Relaxed structures: Fm-3m YP(100) on F-43m BAs(110)

6 cells of YP(100) on 6 of BAs(110), with [011] along [1-1-1]; the film is strained by +3.3% and −2.6% in the plane and +0.1% along its normal. The learned potential PET-MAD placed the film on the substrate, for up to three pairs of terminations. DFT then relaxed up to 6 Å on each side of the interface, with the rest of the substrate held and the rest of the film rigid, and the same atoms of each slab alone.

The interface (84 As, 84 B, 30 P and 30 Y atoms), relaxed in r2SCAN+rVV10:
228
Lattice="6.7606 4.7805 0 -6.7606 9.5609 0 0 0 50.4" pbc="T T F"
As -0.004 1.116 7.124
As -3.384 5.897 7.124
As -0.004 5.897 7.124
As 3.377 5.897 7.124
As -3.384 10.677 7.124
As -0.004 10.677 7.124
B 1.687 2.119 7.651
B -1.693 6.899 7.651
B 1.687 6.899 7.651
B 5.068 6.899 7.651
B -1.693 11.68 7.651
B 1.687 11.68 7.651
As -1.69 3.611 8.966
As 1.69 3.611 8.966
As 5.07 3.611 8.966
B -0.001 4.776 8.95
B 3.379 4.776 8.95
As -5.071 8.392 8.966
As -1.69 8.392 8.966
As 1.69 8.392 8.966
B -3.381 9.556 8.95
B -0.001 9.556 8.95
B 3.379 9.556 8.95
B -0.001 14.337 8.95
As 0.003 1.188 10.652
B 1.693 2.383 10.669
As -3.378 5.969 10.652
As 0.003 5.969 10.652
As 3.383 5.969 10.652
B -1.688 7.164 10.669
B 1.693 7.164 10.669
B 5.073 7.164 10.669
As -3.378 10.749 10.652
As 0.003 10.749 10.652
B -1.688 11.944 10.669
B 1.693 11.944 10.669
B 0 0 12.344
As -1.69 3.585 12.344
As 1.69 3.585 12.344
As 5.07 3.585 12.344
B -3.38 4.78 12.344
B 0 4.781 12.344
B 3.38 4.78 12.344
As -5.07 8.366 12.344
As -1.69 8.366 12.344
As 1.69 8.366 12.344
B -3.38 9.561 12.344
B 0 9.561 12.344
As 0 1.195 14.034
B -1.69 2.39 14.034
B 1.69 2.39 14.034
As -3.38 5.976 14.034
As 0 5.976 14.034
As 3.38 5.976 14.034
B -5.07 7.171 14.034
B -1.69 7.171 14.034
B 1.69 7.171 14.034
As -3.38 10.756 14.034
As 0 10.756 14.034
B -1.69 11.951 14.034
B 0 0 15.724
As -1.69 3.585 15.724
As 1.69 3.585 15.724
As 5.07 3.585 15.724
B -3.38 4.78 15.724
B 0 4.781 15.724
B 3.38 4.78 15.724
As -5.07 8.366 15.724
As -1.69 8.366 15.724
As 1.69 8.366 15.724
B -3.38 9.561 15.724
B 0 9.561 15.724
As 0 1.195 17.414
B -1.69 2.39 17.414
B 1.69 2.39 17.414
As -3.38 5.976 17.414
As 0 5.976 17.414
As 3.38 5.976 17.414
B -5.07 7.171 17.414
B -1.69 7.171 17.414
B 1.69 7.171 17.414
As -3.38 10.756 17.414
As 0 10.756 17.414
B -1.69 11.951 17.414
B 0 0 19.105
As -1.69 3.585 19.105
As 1.69 3.585 19.105
As 5.07 3.585 19.105
B -3.38 4.78 19.105
B 0 4.781 19.105
B 3.38 4.78 19.105
As -5.07 8.366 19.105
As -1.69 8.366 19.105
As 1.69 8.366 19.105
B -3.38 9.561 19.105
B 0 9.561 19.105
As 0 1.195 20.795
B -1.69 2.39 20.795
B 1.69 2.39 20.795
As -3.38 5.976 20.795
As 0 5.976 20.795
As 3.38 5.976 20.795
B -5.07 7.171 20.795
B -1.69 7.171 20.795
B 1.69 7.171 20.795
As -3.38 10.756 20.795
As 0 10.756 20.795
B -1.69 11.951 20.795
B 0 0 22.485
As -1.69 3.585 22.485
As 1.69 3.585 22.485
As 5.07 3.585 22.485
B -3.38 4.78 22.485
B 0 4.781 22.485
B 3.38 4.78 22.485
As -5.07 8.366 22.485
As -1.69 8.366 22.485
As 1.69 8.366 22.485
B -3.38 9.561 22.485
B 0 9.561 22.485
As 0 1.195 24.175
B -1.69 2.39 24.175
B 1.69 2.39 24.175
As -3.38 5.976 24.175
As 0 5.976 24.175
As 3.38 5.976 24.175
B -5.07 7.171 24.175
B -1.69 7.171 24.175
B 1.69 7.171 24.175
As -3.38 10.756 24.175
As 0 10.756 24.175
B -1.69 11.951 24.175
B 3.384 4.764 25.848
B -0.003 14.308 25.838
As -1.694 3.582 25.868
As 1.698 3.574 25.862
B -3.378 4.778 25.862
B -0.004 4.767 25.863
As -5.071 8.348 25.862
As -1.695 8.364 25.892
As 1.689 8.377 25.852
B -3.385 9.546 25.892
B -0.005 9.561 25.866
As -1.695 13.127 25.862
As 0.01 1.19 27.537
B 1.717 2.341 27.506
As 0.005 6.03 27.547
As 3.357 5.994 27.541
B 5.074 7.129 27.527
B 1.687 7.192 27.511
B -1.699 11.898 27.511
B 1.682 11.932 27.528
As -3.395 5.975 27.589
B -1.715 7.158 27.606
As -3.373 10.718 27.623
As -0.002 10.732 27.585
B 3.369 4.511 28.873
B 0.026 4.593 28.924
B 3.352 9.333 29.025
B -0.001 14.118 28.955
As -1.654 3.54 29.247
B 0.03 9.518 29.222
As 1.671 3.471 29.275
As -5.078 8.283 29.268
As 1.651 8.274 29.284
As -1.686 8.412 29.321
As -1.698 13.066 29.261
B -3.446 9.598 29.441
P -3.637 10.463 31.323
P -1.441 7.338 31.457
Y -0.759 10.264 31.764
Y 0.233 1.418 31.867
Y 3.641 3.754 31.874
P 4.164 6.461 31.912
Y 1.433 6.947 31.923
P 0.77 4.261 31.99
Y -2.029 4.502 31.955
Y -4.318 7.694 31.966
P 2.005 9.793 31.961
P -0.275 13.026 32.07
P 0.29 1.379 34.674
P 3.626 3.713 34.708
Y 0.816 4.149 34.737
P -1.996 4.562 34.729
Y 4.195 6.532 34.722
P 1.365 6.965 34.72
P -4.207 7.767 34.743
Y 1.949 9.733 34.728
P -0.876 10.115 34.654
Y -3.665 10.52 34.747
Y -1.427 7.365 34.764
Y -0.311 12.922 34.757
Y 0.263 1.373 37.55
Y 3.643 3.763 37.55
P 0.826 4.162 37.55
Y -1.991 4.56 37.55
P 4.207 6.552 37.55
Y 1.39 6.95 37.55
P -1.427 7.349 37.55
Y -4.244 7.747 37.55
P 1.953 9.739 37.55
Y -0.864 10.137 37.55
P -3.681 10.536 37.55
P -0.3 12.926 37.55
P 0.262 1.374 40.365
P 3.643 3.764 40.365
Y 0.827 4.162 40.394
P -1.991 4.561 40.365
Y 4.207 6.553 40.394
P 1.389 6.951 40.365
Y -1.427 7.349 40.394
P -4.245 7.748 40.365
Y 1.954 9.739 40.394
P -0.864 10.138 40.365
Y -3.68 10.536 40.394
Y -0.3 12.926 40.394
Y 0.264 1.374 43.115
Y 3.644 3.764 43.115
Y -1.99 4.561 43.115
Y 1.391 6.951 43.115
Y -4.243 7.748 43.115
Y -0.863 10.138 43.115
P 0.829 4.162 43.237
P 4.209 6.553 43.237
P -1.425 7.349 43.237
P 1.956 9.739 43.237
P -3.678 10.536 43.237
P -0.298 12.927 43.237

The strained slab of Fm-3m YP(100) alone (30 P and 30 Y atoms), relaxed in r2SCAN+rVV10:
60
Lattice="6.7606 4.7805 0 -6.7606 9.5609 0 0 0 25.6" pbc="T T F"
P 0.798 4.066 7.103
P 4.178 6.457 7.103
P -1.456 7.253 7.103
P 1.925 9.643 7.103
P -3.709 10.44 7.103
P -0.329 12.83 7.103
Y 0.234 1.278 7.228
Y 3.615 3.668 7.228
Y -2.019 4.465 7.228
Y 1.361 6.855 7.228
Y -4.273 7.651 7.228
Y -0.892 10.042 7.228
P 0.234 1.277 9.978
P 3.615 3.668 9.978
Y 0.798 4.066 9.961
P -2.019 4.464 9.978
Y 4.178 6.456 9.96
P 1.361 6.855 9.978
Y -1.456 7.253 9.96
P -4.273 7.651 9.978
Y 1.924 9.643 9.961
P -0.892 10.041 9.978
Y -3.709 10.44 9.961
Y -0.329 12.83 9.96
Y 0.234 1.278 12.802
Y 3.615 3.668 12.802
P 0.798 4.066 12.802
Y -2.019 4.464 12.802
P 4.178 6.456 12.802
Y 1.361 6.855 12.802
P -1.456 7.253 12.802
Y -4.273 7.651 12.802
P 1.924 9.643 12.802
Y -0.893 10.042 12.802
P -3.709 10.44 12.802
P -0.329 12.83 12.802
P 0.233 1.279 15.617
P 3.614 3.669 15.617
Y 0.798 4.066 15.646
P -2.02 4.465 15.617
Y 4.179 6.457 15.646
P 1.36 6.856 15.617
Y -1.455 7.253 15.646
P -4.274 7.652 15.617
Y 1.925 9.644 15.646
P -0.893 10.043 15.617
Y -3.709 10.441 15.646
Y -0.329 12.831 15.646
Y 0.235 1.278 18.367
Y 3.615 3.668 18.367
Y -2.018 4.465 18.367
Y 1.362 6.855 18.367
Y -4.272 7.652 18.367
Y -0.892 10.042 18.367
P 0.8 4.067 18.488
P 4.181 6.457 18.488
P -1.453 7.254 18.488
P 1.927 9.644 18.488
P -3.707 10.441 18.488
P -0.327 12.831 18.488
